Relaxed structures: YZn3N3

The amount of Si in YZn3N3 was varied, by putting it in place of one N atom (6-fold site) in cells of 56 and 14 atoms. In each cell the atoms and the lattice relaxed.

YZn3N3 (P63/mmc), relaxed in r2SCAN (our DFT code):
{"group": "P6_3/mmc", "cell": {"a": 3.4, "c": 17.218}, "sites": [["N", "2d", "1/3", "2/3", 0.75], ["N", "4f", "1/3", "2/3", 0.0803], ["Y", "2a", 0, 0, 0], ["Zn", "2c", "1/3", "2/3", 0.25], ["Zn", "4f", "1/3", "2/3", 0.6329]]}

YZn3N3 (P63/mmc), relaxed in HSE12s (VASP):
{"group": "P6_3/mmc", "cell": {"a": 3.397, "c": 17.256}, "sites": [["N", "2d", "1/3", "2/3", 0.75], ["N", "4f", "1/3", "2/3", 0.0792], ["Y", "2a", 0, 0, 0], ["Zn", "2c", "1/3", "2/3", 0.25], ["Zn", "4f", "1/3", "2/3", 0.6326]]}

Si substituting for N (6-fold site) in YZn3N3 (P63/mmc), 4.17% Si, relaxed in r2SCAN (our DFT code) (doubtful: the result may have an error that comes from the set-up or the analysis):
{"group": "P3m1", "cell": {"a": 6.848, "c": 17.383}, "sites": [["N", "1a", 0, 0, 0.4227], ["N", "1a", 0, 0, 0.7484], ["N", "1c", "2/3", "1/3", 0.2507], ["N", "1c", "2/3", "1/3", 0.5809], ["N", "1c", "2/3", "1/3", 0.9155], ["N", "3d", 0.0001, 0.5, 0.7479], ["N", "3d", 0.0022, 0.5011, 0.0773], ["N", "3d", 0.1668, 0.3336, 0.5806], ["N", "3d", 0.1673, 0.3346, 0.9161], ["N", "3d", 0.1698, 0.3395, 0.2553], ["N", "3d", 0.5008, 0.0016, 0.4224], ["Si", "1a", 0, 0, 0.0995], ["Y", "1b", "1/3", "2/3", 0.5], ["Y", "1b", "1/3", "2/3", 0.9962], ["Y", "3d", 0.3335, 0.1668, 0.5012], ["Y", "3d", 0.3419, 0.1709, 0.9938], ["Zn", "1a", 0, 0, 0.2409], ["Zn", "1a", 0, 0, 0.6321], ["Zn", "1a", 0, 0, 0.8646], ["Zn", "1c", "2/3", "1/3", 0.133], ["Zn", "1c", "2/3", "1/3", 0.3698], ["Zn", "1c", "2/3", "1/3", 0.7477], ["Zn", "3d", 0.0005, 0.5003, 0.6319], ["Zn", "3d", 0.0066, 0.5033, 0.8629], ["Zn", "3d", 0.1644, 0.3288, 0.3697], ["Zn", "3d", 0.1663, 0.3326, 0.7469], ["Zn", "3d", 0.1877, 0.3754, 0.1367], ["Zn", "3d", 0.5012, 0.0024, 0.2567]]}

Si substituting for N (6-fold site) in YZn3N3 (P63/mmc), 4.17% Si, relaxed in PBEsol (our DFT code) (doubtful: the result may have an error that comes from the set-up or the analysis):
{"group": "P3m1", "cell": {"a": 6.813, "c": 17.257}, "sites": [["N", "1a", 0, 0, 0.4228], ["N", "1a", 0, 0, 0.7485], ["N", "1c", "2/3", "1/3", 0.2504], ["N", "1c", "2/3", "1/3", 0.5805], ["N", "1c", "2/3", "1/3", 0.9154], ["N", "3d", 0.0001, 0.5, 0.7478], ["N", "3d", 0.0017, 0.5009, 0.0768], ["N", "3d", 0.1668, 0.3336, 0.5802], ["N", "3d", 0.1672, 0.3345, 0.9163], ["N", "3d", 0.1694, 0.3389, 0.2553], ["N", "3d", 0.5007, 0.0015, 0.4226], ["Si", "1a", 0, 0, 0.0995], ["Y", "1b", "1/3", "2/3", 0.5002], ["Y", "1b", "1/3", "2/3", 0.9958], ["Y", "3d", 0.3335, 0.1667, 0.5012], ["Y", "3d", 0.3418, 0.1709, 0.9939], ["Zn", "1a", 0, 0, 0.2415], ["Zn", "1a", 0, 0, 0.6316], ["Zn", "1a", 0, 0, 0.8654], ["Zn", "1c", "2/3", "1/3", 0.1322], ["Zn", "1c", "2/3", "1/3", 0.3701], ["Zn", "1c", "2/3", "1/3", 0.7478], ["Zn", "3d", 0.0004, 0.5002, 0.6313], ["Zn", "3d", 0.006, 0.503, 0.8635], ["Zn", "3d", 0.1648, 0.3296, 0.3703], ["Zn", "3d", 0.1663, 0.3326, 0.7471], ["Zn", "3d", 0.1889, 0.3777, 0.1364], ["Zn", "3d", 0.5012, 0.0025, 0.2567]]}

Si substituting for N (6-fold site) in YZn3N3 (P63/mmc), 4.17% Si, relaxed in r2SCAN+D3(BJ)-ATM (our DFT code) (doubtful: the result may have an error that comes from the set-up or the analysis):
{"group": "P3m1", "cell": {"a": 6.829, "c": 17.327}, "sites": [["N", "1a", 0, 0, 0.4225], ["N", "1a", 0, 0, 0.7484], ["N", "1c", "2/3", "1/3", 0.2506], ["N", "1c", "2/3", "1/3", 0.581], ["N", "1c", "2/3", "1/3", 0.9152], ["N", "3d", 0.0001, 0.5, 0.7479], ["N", "3d", 0.002, 0.501, 0.0774], ["N", "3d", 0.1668, 0.3336, 0.5807], ["N", "3d", 0.1673, 0.3346, 0.916], ["N", "3d", 0.1697, 0.3394, 0.2552], ["N", "3d", 0.5008, 0.0016, 0.4222], ["Si", "1a", 0, 0, 0.0996], ["Y", "1b", "1/3", "2/3", 0.5], ["Y", "1b", "1/3", "2/3", 0.9961], ["Y", "3d", 0.3335, 0.1668, 0.5012], ["Y", "3d", 0.3418, 0.1709, 0.9938], ["Zn", "1a", 0, 0, 0.241], ["Zn", "1a", 0, 0, 0.6321], ["Zn", "1a", 0, 0, 0.8647], ["Zn", "1c", "2/3", "1/3", 0.133], ["Zn", "1c", "2/3", "1/3", 0.3697], ["Zn", "1c", "2/3", "1/3", 0.7477], ["Zn", "3d", 0.0005, 0.5003, 0.6319], ["Zn", "3d", 0.0063, 0.5031, 0.863], ["Zn", "3d", 0.1644, 0.3288, 0.3697], ["Zn", "3d", 0.1663, 0.3326, 0.7469], ["Zn", "3d", 0.1878, 0.3757, 0.1368], ["Zn", "3d", 0.5012, 0.0024, 0.2568]]}

Si substituting for N (6-fold site) in YZn3N3 (P63/mmc), 4.17% Si, relaxed in HSE06 (VASP) (doubtful: the result may have an error that comes from the set-up or the analysis):
{"group": "P3m1", "cell": {"a": 6.857, "c": 17.455}, "sites": [["N", "1a", 0, 0, 0.4238], ["N", "1a", 0, 0, 0.7483], ["N", "1c", "2/3", "1/3", 0.251], ["N", "1c", "2/3", "1/3", 0.5799], ["N", "1c", "2/3", "1/3", 0.9166], ["N", "3d", 0.0001, 0.5, 0.7478], ["N", "3d", 0.002, 0.501, 0.0763], ["N", "3d", 0.1668, 0.3336, 0.5796], ["N", "3d", 0.1673, 0.3347, 0.9169], ["N", "3d", 0.1695, 0.3389, 0.2553], ["N", "3d", 0.5008, 0.0015, 0.4235], ["Si", "1a", 0, 0, 0.0978], ["Y", "1b", "1/3", "2/3", 0.5], ["Y", "1b", "1/3", "2/3", 0.9966], ["Y", "3d", 0.3335, 0.1667, 0.5011], ["Y", "3d", 0.3423, 0.1712, 0.9933], ["Zn", "1a", 0, 0, 0.2411], ["Zn", "1a", 0, 0, 0.6315], ["Zn", "1a", 0, 0, 0.8648], ["Zn", "1c", "2/3", "1/3", 0.133], ["Zn", "1c", "2/3", "1/3", 0.3704], ["Zn", "1c", "2/3", "1/3", 0.7476], ["Zn", "3d", 0.0004, 0.5002, 0.6313], ["Zn", "3d", 0.0076, 0.5038, 0.8631], ["Zn", "3d", 0.1644, 0.3289, 0.37], ["Zn", "3d", 0.1663, 0.3325, 0.7466], ["Zn", "3d", 0.1882, 0.3763, 0.1372], ["Zn", "3d", 0.5012, 0.0023, 0.2572]]}

Si substituting for N (6-fold site) in YZn3N3 (P63/mmc), 16.7% Si, spin-polarized, relaxed in r2SCAN (our DFT code):
14
Lattice="3.4468 0 0 -1.7234 2.985 0 0 0 18.3228" pbc="T T T"
Si 0 1.99 1.596
Zn 1.723 0.995 2.957
Zn 0 1.99 4.884
N 1.723 0.995 4.986
Zn 1.723 0.995 6.967
N 0 1.99 7.908
Y 0 0 9.237
N 1.723 0.995 10.648
Zn 0 1.99 11.502
Zn 1.723 0.995 13.473
N 0 1.99 13.533
Zn 0 1.99 15.514
N 1.723 0.995 16.46
Y 0 0 17.758

Si substituting for N (6-fold site) in YZn3N3 (P63/mmc), 16.7% Si, spin-polarized, relaxed in PBEsol (our DFT code):
14
Lattice="3.4197 0 0 -1.7098 2.9615 0 0 0 18.3061" pbc="T T T"
Si 0 1.974 1.573
Zn 1.71 0.987 2.988
Zn 0 1.974 4.911
N 1.71 0.987 5.006
Zn 1.71 0.987 6.989
N 0 1.974 7.907
Y 0 0 9.236
N 1.71 0.987 10.623
Zn 0 1.974 11.481
Zn 1.71 0.987 13.454
N 0 1.974 13.507
Zn 0 1.974 15.487
N 1.71 0.987 16.425
Y 0 0 17.709

Si substituting for N (6-fold site) in YZn3N3 (P63/mmc), 16.7% Si, spin-polarized, relaxed in r2SCAN+D3(BJ)-ATM (our DFT code):
14
Lattice="3.4365 0 0 -1.7182 2.9761 0 0 0 18.2726" pbc="T T T"
Si 0 1.984 1.591
Zn 1.718 0.992 2.951
Zn 0 1.984 4.87
N 1.718 0.992 4.973
Zn 1.718 0.992 6.949
N 0 1.984 7.883
Y 0 0 9.213
N 1.718 0.992 10.62
Zn 0 1.984 11.471
Zn 1.718 0.992 13.438
N 0 1.984 13.495
Zn 0 1.984 15.472
N 1.718 0.992 16.411
Y 0 0 17.71

Si substituting for N (6-fold site) in YZn3N3 (P63/mmc), 16.7% Si, spin-polarized, relaxed in HSE12s (VASP):
14
Lattice="3.439 0 0 -1.7195 2.9783 0 0 0 18.4873" pbc="T T T"
Si 0 1.986 1.569
Zn 1.72 0.993 3.014
N 1.72 0.993 5.049
Zn 0 1.986 4.987
Zn 1.72 0.993 7.053
N 0 1.986 8
Y 0 0 9.327
N 1.72 0.993 10.717
Zn 0 1.986 11.595
Zn 1.72 0.993 13.582
N 0 1.986 13.638
Zn 0 1.986 15.632
N 1.72 0.993 16.607
Y 0 0 17.885

Si substituting for N (6-fold site) in YZn3N3 (P63/mmc), 16.7% Si, spin-polarized, relaxed in HSE06 (VASP):
14
Lattice="3.4464 0 0 -1.7232 2.9847 0 0 0 18.4831" pbc="T T T"
Si 0 1.99 1.577
Zn 1.723 0.995 3.002
N 1.723 0.995 5.042
Zn 0 1.99 4.97
Zn 1.723 0.995 7.046
N 0 1.99 7.995
Y 0 0 9.322
N 1.723 0.995 10.716
Zn 0 1.99 11.592
Zn 1.723 0.995 13.58
N 0 1.99 13.64
Zn 0 1.99 15.636
N 1.723 0.995 16.615
Y 0 0 17.891
